Relaxed surfaces of ZnBe4SSe4 (P21)

Miller indices refer to the conventional cell with roughly a = 6.3 Å, b = 6.0 Å, c = 9.7 Å, beta = 109.0°. A slab's termination, or an adsorbate's site, needn't be the most stable one. Unless it was free, the lattice is the bulk crystal's, which may come from another functional.

A (001) slab (16 Be, 4 S, 16 Se and 4 Zn atoms), relaxed in r2SCAN+rVV10 with the first 16 atoms held:
40
Lattice="6.0441 0 0 0 6.3159 0 0 0 30.5366" pbc="T T F"
Se 0.825 5.305 12.445
Se 3.832 1.03 12.581
Be 0.036 1.054 12.562
Be 3.055 5.235 12.669
Se 0.822 1.975 14.429
Be 3.054 2.144 14.367
S 3.629 4.189 14.421
Zn 5.954 4.214 14.399
Se 3.843 1.005 16.107
Be 3.049 5.238 16.167
Be 0.027 1.058 16.306
Se 0.821 5.291 16.366
Se 3.844 4.321 18.044
S 0.607 2.107 18.053
Zn 2.932 2.082 18.074
Be 0.032 4.152 18.106
Se 3.839 4.222 6.807
Se 0.8 2.091 7.078
Be 2.863 2.464 7.499
Be 5.831 3.932 7.555
Zn 2.95 5.219 8.825
Be 0.051 1.036 8.887
Se 3.84 1.162 8.926
S 0.602 5.265 8.908
Se 0.805 2.108 10.741
Be 0.03 4.225 10.684
Be 3.055 2.096 10.795
Se 3.836 4.172 10.867
Be 0.034 1.063 19.8
Be 3.061 5.239 19.912
Se 0.807 5.257 19.903
Se 3.842 0.996 20.021
Se 0.816 2.136 21.598
Be 3.053 2.042 21.848
Be 0.064 4.219 21.775
Se 3.831 4.17 21.758
Be 2.8 5.569 23.11
Zn 5.746 0.7 23.164
S 3.57 1.048 23.594
Se 0.816 5.019 23.701

A (001) slab (16 Be, 4 S, 16 Se and 4 Zn atoms), relaxed in r2SCAN+rVV10:
40
Lattice="6.0441 0 0 0 6.3159 0 0 0 30.6604" pbc="T T F"
Se 0.85 2.101 6.81
Se 3.852 4.216 7.028
Be 5.908 3.855 7.509
Be 2.844 2.384 7.565
Zn 5.998 1.094 8.816
Be 3.096 5.276 8.831
S 3.652 1.039 8.925
Se 0.842 5.15 8.955
Se 3.86 4.179 10.636
Be 3.072 2.088 10.703
Be 0.048 4.224 10.845
Se 0.834 2.131 10.863
Be 0.052 1.004 12.618
Se 3.862 1.172 12.573
Zn 2.951 5.248 12.6
S 0.626 5.273 12.582
Be 0.05 4.227 14.331
Se 0.828 2.117 14.41
Be 3.075 2.095 14.441
Se 3.865 4.159 14.555
Se 0.843 5.305 16.105
Be 0.053 1.053 16.219
Se 3.85 1.032 16.251
Be 3.072 5.237 16.329
Be 3.074 2.144 18.043
Se 0.84 1.976 18.088
S 3.648 4.191 18.078
Zn 5.973 4.216 18.06
Se 3.856 1.018 19.797
Be 3.07 5.24 19.815
Be 0.05 1.06 19.958
Se 0.838 5.285 20.025
S 0.63 2.109 21.735
Se 3.864 4.314 21.706
Zn 2.976 2.054 21.844
Be 0.074 4.188 21.829
Be 5.866 0.764 23.095
Be 2.886 5.609 23.152
Se 0.83 5.248 23.632
Se 3.872 1.047 23.85
